Relaxed structures from a DFT study of these cases:
- an inhibitor layer of 1,3-dimethylimidazol-2-ylidene (bound by IMe → C5H7N2* + ½ H2) on bare W(110)
- a full inhibitor layer of 1,3-dimethylimidazol-2-ylidene (bound by IMe → C5H7N2* + ½ H2) on bare W(110)

They can include metastable forms and reference structures, such as a clean host or a free molecule. Learned potentials proposed many of the starting structures, and made any amorphous part.

A slab (C20H28N8W84), relaxed in r2SCAN+rVV10 with the first 42 atoms held:
140
Lattice="12.9382 0 0 -5.9863 11.47 0 0 0 25" pbc="T T F"
W 3.862 0.273 6
W 11.586 0.819 6
W 6.373 1.365 6
W 1.159 1.912 6
W 8.883 2.458 6
W 3.669 3.004 6
W -1.545 3.55 6
W 6.179 4.096 6
W 0.965 4.643 6
W 8.69 5.189 6
W 3.476 5.735 6
W -1.738 6.281 6
W 5.986 6.827 6
W 0.772 7.374 6
W 8.497 7.92 6
W 3.283 8.466 6
W -1.931 9.012 6
W 5.793 9.558 6
W 0.579 10.104 6
W -4.635 10.651 6
W 3.09 11.197 6
W 0 0 8.235
W 7.724 0.546 8.235
W 2.51 1.092 8.235
W 10.235 1.639 8.235
W 5.021 2.185 8.235
W -0.193 2.731 8.235
W 7.531 3.277 8.235
W 2.317 3.823 8.235
W 10.042 4.37 8.235
W 4.828 4.916 8.235
W -0.386 5.462 8.235
W 7.338 6.008 8.235
W 2.124 6.554 8.235
W -3.09 7.101 8.235
W 4.635 7.647 8.235
W -0.579 8.193 8.235
W 7.145 8.739 8.235
W 1.931 9.285 8.235
W -3.283 9.832 8.235
W 4.441 10.378 8.235
W -0.772 10.924 8.235
W 11.577 0.812 10.443
W 0.77 7.376 10.442
W 3.857 0.278 10.459
W 6.364 1.357 10.495
W 1.151 1.905 10.463
W 8.879 2.459 10.482
W 3.661 2.997 10.477
W -1.561 3.546 10.476
W 6.161 4.099 10.466
W 0.967 4.657 10.461
W 8.673 5.181 10.474
W 3.499 5.741 10.488
W -1.734 6.286 10.489
W 6.016 6.841 10.482
W 8.509 7.924 10.463
W 3.28 8.459 10.472
W -1.919 9.035 10.486
W 5.8 9.562 10.478
W 0.572 10.087 10.474
W -4.632 10.645 10.49
W 3.089 11.193 10.474
W 12.896 0.02 12.62
W 4.979 2.135 12.643
W -0.216 2.769 12.58
W 2.274 3.781 12.612
W 7.366 6.061 12.605
W -3.07 7.066 12.601
W 4.711 7.671 12.648
W -3.245 9.81 12.627
W 4.455 10.366 12.642
W 7.723 0.485 12.661
W 2.454 1.092 12.685
W 10.236 1.623 12.68
W 7.505 3.317 12.687
W 4.784 4.943 12.685
W -0.364 5.45 12.657
W 2.142 6.496 12.66
W -0.546 8.177 12.742
W 1.966 9.258 12.659
W 10.064 4.384 12.765
W 7.242 8.752 12.797
W -0.75 10.927 12.782
C 8.305 1.714 14.287
C 3.439 6.609 14.31
C 3.547 9.12 14.45
C 1.253 0.364 14.509
C 6.122 2.979 14.54
H 0.102 0.402 14.607
N 9.671 2.014 14.75
C -4.686 9.338 14.686
N 7.548 2.841 14.793
C 9.791 3.511 14.796
C 8.398 3.998 14.756
N 4.096 7.799 14.789
H 2.474 9.142 14.804
H 5.611 2.045 14.855
C -0.472 8.33 14.907
H 2.415 4.274 15.034
H 0.598 5.73 14.967
C -0.687 10.812 15.009
H 5.781 3.835 15.112
N 4.088 5.545 15.093
H -1.184 5.611 15.122
H 4.094 9.855 15.055
H 1.54 1.201 15.155
N -4.342 10.606 15.165
H 8.05 4.836 15.342
H 9.37 6.611 15.275
H 7.61 6.799 15.38
H -1.613 11.222 15.424
H 0.137 11.443 15.363
H 10.429 3.826 15.621
C -0.265 5.953 15.622
N -0.497 9.498 15.614
C 3.197 4.575 15.743
C 8.559 7.102 15.83
C 4.981 7.496 15.826
N -4.273 8.532 15.759
H 9.871 0.274 15.876
N -0.33 7.367 15.879
C 10.08 1.337 15.977
H 3.764 3.69 16.033
C 4.979 6.169 16.006
H 11.154 1.482 16.117
H 5.59 8.266 16.273
C -3.806 10.567 16.429
H 2.72 5.027 16.621
H -0.138 5.412 16.561
H 5.565 5.577 16.693
H 9.532 1.739 16.838
C -3.758 9.265 16.791
H 8.594 6.801 16.881
H -3.496 11.459 16.942
C -0.344 9.273 16.961
C -0.239 7.932 17.133
H -3.374 8.799 17.682
H -0.326 10.079 17.674
H -0.108 7.336 18.02
